Relaxed crystal structures

Y3Te2Se2 (C2/m), relaxed in r2SCAN:
{"group": "C2/m", "cell": {"a": 13.718, "b": 4.153, "c": 7.401, "beta": 98.7}, "sites": [["Y", "2a", 0, 0, 0], ["Y", "4i", 0.2445, 0, 0.7546], ["Te", "4i", 0.1188, 0, 0.3787], ["Se", "4i", 0.3722, 0, 0.1079]]}
